Relaxed structures: R-3c GaF3(01-12) on Pnma TcP3(100)

2 cells of GaF3(01-12) on 3 of TcP3(100), with [01-1-1] along [001]; the film is strained by −1.5% and −3.5% in the plane and +0.5% along its normal. The learned potential PET-MAD placed the film on the substrate, for up to three pairs of terminations. DFT then relaxed up to 6 Å on each side of the interface, with the rest of the substrate held and the rest of the film rigid, and the same atoms of each slab alone.

The interface (72 F, 24 Ga, 54 P and 18 Tc atoms), relaxed in r2SCAN+rVV10:
168
Lattice="0 5.1293 0 -9.3166 0 0 0 0 57.6" pbc="T T F"
P -7 2.448 6.899
P -3.894 2.448 6.899
P -0.789 2.448 6.899
Tc -8.55 0.881 7.801
Tc -5.444 0.881 7.801
Tc -2.339 0.881 7.801
P -6.997 4.252 8.116
P -3.892 4.252 8.116
P -0.786 4.252 8.116
P -8.542 1.855 9.788
P -5.436 1.855 9.788
P -2.331 1.855 9.788
P -6.99 3.37 10.16
P -3.885 3.37 10.16
P -0.779 3.37 10.16
P -8.54 0.92 11.788
P -5.435 0.92 11.788
P -2.329 0.92 11.788
Tc -6.987 4.364 12.278
Tc -3.882 4.364 12.278
Tc -0.776 4.364 12.278
P -8.54 2.677 13.144
P -5.435 2.677 13.144
P -2.329 2.677 13.144
P -6.987 0.113 14.474
P -3.882 0.113 14.474
P -0.776 0.113 14.474
Tc -8.54 1.799 15.339
Tc -5.435 1.799 15.339
Tc -2.329 1.799 15.339
P -6.987 3.485 15.829
P -3.882 3.485 15.829
P -0.776 3.485 15.829
P -8.54 0.754 17.452
P -5.435 0.754 17.452
P -2.329 0.754 17.452
P -6.987 4.376 17.836
P -3.882 4.376 17.836
P -0.776 4.376 17.836
P -8.54 1.644 19.459
P -5.435 1.644 19.459
P -2.329 1.644 19.459
Tc -6.987 3.33 19.95
Tc -3.882 3.33 19.95
Tc -0.776 3.33 19.95
P -8.54 5.017 20.815
P -5.435 5.017 20.815
P -2.329 5.017 20.815
P -6.987 2.452 22.145
P -3.882 2.452 22.145
P -0.776 2.452 22.145
Tc -8.54 0.766 23.011
Tc -5.435 0.766 23.011
Tc -2.329 0.766 23.011
P -6.984 4.215 23.486
P -3.881 4.209 23.52
P -0.785 4.208 23.483
P -8.55 1.805 25.063
P -5.427 1.796 25.144
P -2.346 1.778 25.164
P -6.99 3.311 25.49
P -0.8 3.313 25.488
P -3.872 3.31 25.565
P -8.532 0.909 27.029
P -5.479 0.872 27.158
P -2.338 0.892 27.226
Tc -7.026 4.273 27.477
Tc -0.743 4.32 27.466
Tc -3.934 4.259 27.613
P -8.577 2.653 28.346
P -5.552 2.643 28.514
P -2.191 2.707 28.517
F -0.314 5.104 29.53
F -4.587 5.029 29.572
F -7.245 4.182 30.575
F -7.862 1.539 30.725
F -2.53 4.313 30.825
F -3.444 1.71 30.879
Ga -6.363 2.574 31.118
Ga -1.817 2.59 31.095
Ga -8.807 5.124 31.205
Ga -4.104 0.03 31.347
F -0.217 3.455 31.591
F -0.969 1.04 31.717
F -5.666 0.957 31.774
F -4.911 3.537 31.776
F -7.082 2.791 32.909
F -2.407 2.799 32.939
F -8.14 0.167 32.955
F -3.413 0.219 33.051
F -4.931 2.018 34.221
F -0.254 2.022 34.226
F -5.654 4.589 34.221
F -0.989 4.582 34.214
Ga -8.789 0.404 34.732
Ga -6.465 2.969 34.704
Ga -1.799 2.966 34.714
Ga -4.136 0.409 34.767
F -7.268 1.362 35.24
F -2.61 1.362 35.24
F -7.974 3.929 35.24
F -3.316 3.929 35.24
F -4.778 0.586 36.499
F -0.12 0.586 36.499
F -5.808 3.148 36.499
F -1.15 3.148 36.499
F -7.979 2.377 37.762
F -3.32 2.377 37.762
F -7.266 4.94 37.755
F -2.608 4.94 37.755
Ga -8.786 0.764 38.273
Ga -4.128 0.764 38.273
Ga -6.458 3.329 38.274
Ga -1.8 3.329 38.274
F -5.645 1.721 38.79
F -0.987 1.721 38.79
F -4.939 4.284 38.79
F -0.281 4.284 38.79
F -8.137 0.94 40.049
F -3.479 0.94 40.049
F -7.107 3.508 40.048
F -2.449 3.508 40.048
F -5.649 0.17 41.311
F -0.991 0.17 41.311
F -4.937 2.733 41.304
F -0.279 2.733 41.304
Ga -8.787 1.122 41.823
Ga -4.129 1.122 41.823
Ga -6.457 3.686 41.823
Ga -1.799 3.686 41.823
F -7.268 2.076 42.339
F -2.61 2.076 42.339
F -7.974 4.643 42.339
F -3.316 4.643 42.339
F -4.778 1.301 43.597
F -0.12 1.301 43.597
F -5.808 3.862 43.598
F -1.15 3.862 43.598
F -7.266 0.525 44.854
F -2.608 0.525 44.854
F -7.979 3.091 44.86
F -3.32 3.091 44.86
Ga -8.797 1.48 45.327
Ga -4.139 1.48 45.327
Ga -6.472 4.053 45.415
Ga -1.813 4.053 45.415
F -5.64 2.442 45.886
F -0.982 2.442 45.886
F -4.936 5.009 45.892
F -0.278 5.009 45.892
F -8.037 1.668 47.045
F -3.379 1.668 47.045
F -7.09 4.243 47.216
F -2.431 4.243 47.216
F -5.679 0.952 48.422
F -1.02 0.952 48.422
F -4.999 3.4 48.398
F -0.341 3.4 48.398
Ga -8.752 1.839 48.726
Ga -4.094 1.839 48.726
Ga -6.472 4.433 49.08
Ga -1.813 4.433 49.08
F -8.051 0.315 49.447
F -3.392 0.315 49.447
F -7.435 2.828 49.531
F -2.777 2.828 49.531
F -5.76 4.604 50.667
F -1.102 4.604 50.667

The strained slab of R-3c GaF3(01-12) alone (72 F and 24 Ga atoms), relaxed in r2SCAN+rVV10:
96
Lattice="0 5.1293 0 -9.3166 0 0 0 0 34.56" pbc="T T F"
F -4.931 4.959 6.661
F -0.273 4.96 6.662
F -7.908 1.594 7.798
F -3.248 1.593 7.798
F -7.295 4.107 7.879
F -2.637 4.107 7.878
Ga -8.871 5.121 8.246
Ga -4.213 5.121 8.246
Ga -6.592 2.584 8.604
Ga -1.933 2.585 8.603
F -5.686 1.023 8.933
F -1.025 1.025 8.935
F -5.01 3.475 8.906
F -0.351 3.475 8.906
F -8.252 0.183 10.111
F -3.593 0.184 10.11
F -7.307 2.754 10.286
F -2.648 2.754 10.285
F -5.045 1.982 11.443
F -0.386 1.982 11.444
F -5.749 4.54 11.434
F -1.091 4.541 11.434
Ga -8.873 0.369 11.912
Ga -4.215 0.369 11.912
Ga -6.546 2.943 12.001
Ga -1.889 2.943 12.001
F -7.368 1.333 12.472
F -2.71 1.333 12.472
F -8.075 3.9 12.472
F -3.416 3.9 12.472
F -4.878 0.557 13.73
F -0.22 0.557 13.73
F -5.908 3.118 13.731
F -1.25 3.118 13.731
F -8.079 2.348 14.994
F -3.42 2.348 14.994
F -7.367 4.911 14.987
F -2.708 4.911 14.987
Ga -8.886 0.735 15.505
Ga -4.228 0.735 15.505
Ga -6.558 3.3 15.505
Ga -1.9 3.3 15.505
F -5.746 1.692 16.021
F -1.087 1.692 16.021
F -5.039 4.254 16.022
F -0.381 4.254 16.022
F -8.237 0.911 17.281
F -3.579 0.911 17.281
F -7.208 3.479 17.28
F -2.549 3.479 17.28
F -5.75 0.141 18.543
F -1.091 0.141 18.543
F -5.037 2.704 18.536
F -0.379 2.704 18.536
Ga -8.887 1.093 19.055
Ga -4.229 1.093 19.055
Ga -6.557 3.657 19.055
Ga -1.899 3.657 19.055
F -7.368 2.047 19.571
F -2.71 2.047 19.571
F -8.075 4.614 19.571
F -3.416 4.614 19.571
F -4.878 1.271 20.829
F -0.22 1.271 20.829
F -5.908 3.832 20.83
F -1.25 3.832 20.83
F -7.367 0.496 22.085
F -2.708 0.496 22.085
F -8.079 3.062 22.092
F -3.42 3.062 22.092
Ga -8.897 1.451 22.559
Ga -4.239 1.451 22.559
Ga -6.572 4.024 22.647
Ga -1.913 4.024 22.647
F -5.74 2.413 23.118
F -1.082 2.413 23.118
F -5.037 4.98 23.124
F -0.378 4.98 23.124
F -8.137 1.639 24.277
F -3.479 1.639 24.277
F -7.19 4.214 24.448
F -2.532 4.214 24.448
F -5.099 3.371 25.63
F -0.441 3.371 25.63
F -5.779 0.923 25.654
F -1.12 0.923 25.654
Ga -8.852 1.81 25.958
Ga -4.194 1.81 25.958
Ga -6.572 4.403 26.312
Ga -1.913 4.403 26.312
F -8.151 0.286 26.679
F -3.493 0.286 26.679
F -7.535 2.799 26.762
F -2.877 2.799 26.762
F -5.86 4.575 27.899
F -1.202 4.575 27.899
